Relaxed point defects in YGa (Pm-3m)

Each is one defect in a periodic cell, named by the atoms that it adds and removes. Nearby atoms may have rearranged, and its site needn't be the most stable one. Unless it was free, the lattice is the bulk crystal's, which may come from another functional.

One Y vacancy (Ga27Y26), relaxed in r2SCAN:
53
Lattice="10.6968 0 0 0 10.6968 0 0 0 10.6968" pbc="T T T"
Y 3.492 0 0
Y 7.205 0 0
Y 0 3.492 0
Y 3.544 3.544 0
Y 7.153 3.544 0
Y 0 7.205 0
Y 3.544 7.153 0
Y 7.153 7.153 0
Ga 1.714 1.714 1.714
Ga 8.983 1.714 1.714
Ga 1.714 8.983 1.714
Ga 8.983 8.983 1.714
Ga 5.348 1.76 1.76
Ga 1.76 5.348 1.76
Ga 5.348 5.348 1.756
Ga 8.937 5.348 1.76
Ga 5.348 8.937 1.76
Y 0 0 3.492
Y 3.544 0 3.544
Y 7.153 0 3.544
Y 0 3.544 3.544
Y 0 7.153 3.544
Y 3.558 3.558 3.558
Y 7.139 3.558 3.558
Y 3.558 7.139 3.558
Y 7.139 7.139 3.558
Ga 1.76 1.76 5.348
Ga 5.348 1.756 5.348
Ga 8.937 1.76 5.348
Ga 1.756 5.348 5.348
Ga 5.348 5.348 5.348
Ga 8.941 5.348 5.348
Ga 1.76 8.937 5.348
Ga 5.348 8.941 5.348
Ga 8.937 8.937 5.348
Y 3.558 3.558 7.139
Y 7.139 3.558 7.139
Y 3.558 7.139 7.139
Y 7.139 7.139 7.139
Y 0 0 7.205
Y 3.544 0 7.153
Y 7.153 0 7.153
Y 0 3.544 7.153
Y 0 7.153 7.153
Ga 5.348 1.76 8.937
Ga 1.76 5.348 8.937
Ga 5.348 5.348 8.941
Ga 8.937 5.348 8.937
Ga 5.348 8.937 8.937
Ga 1.714 1.714 8.983
Ga 8.983 1.714 8.983
Ga 1.714 8.983 8.983
Ga 8.983 8.983 8.983

One Ga vacancy (Ga26Y27), relaxed in r2SCAN:
53
Lattice="10.6968 0 0 0 10.6968 0 0 0 10.6968" pbc="T T T"
Y 0.025 0.025 0.025
Y 3.541 0.025 0.025
Y 7.131 0.013 0.013
Y 0.025 3.541 0.025
Y 3.541 3.541 0.025
Y 7.131 3.552 0.013
Y 0.013 7.131 0.013
Y 3.552 7.131 0.013
Y 7.131 7.131 0.003
Ga 5.258 1.783 1.783
Ga 9.005 1.783 1.783
Ga 1.783 5.258 1.783
Ga 5.335 5.335 1.783
Ga 8.927 5.335 1.783
Ga 5.335 8.927 1.783
Ga 8.927 8.927 1.783
Ga 1.783 9.005 1.783
Y 0.025 0.025 3.541
Y 3.541 0.025 3.541
Y 0.025 3.541 3.541
Y 3.541 3.541 3.541
Y 7.131 0.013 3.552
Y 7.131 3.552 3.552
Y 0.013 7.131 3.552
Y 3.552 7.131 3.552
Y 7.131 7.131 3.562
Ga 1.783 1.783 5.258
Ga 5.335 1.783 5.335
Ga 8.927 1.783 5.335
Ga 1.783 5.335 5.335
Ga 5.336 5.336 5.336
Ga 8.926 5.336 5.336
Ga 1.783 8.927 5.335
Ga 5.336 8.926 5.336
Ga 8.926 8.926 5.336
Y 0.013 0.013 7.131
Y 3.552 0.013 7.131
Y 7.131 0.003 7.131
Y 0.013 3.552 7.131
Y 3.552 3.552 7.131
Y 7.131 3.562 7.131
Y 0.003 7.131 7.131
Y 3.562 7.131 7.131
Y 7.131 7.131 7.131
Ga 5.335 1.783 8.927
Ga 8.927 1.783 8.927
Ga 1.783 5.335 8.927
Ga 5.336 5.336 8.926
Ga 8.926 5.336 8.926
Ga 1.783 8.927 8.927
Ga 5.336 8.926 8.926
Ga 8.926 8.926 8.926
Ga 1.783 1.783 9.005
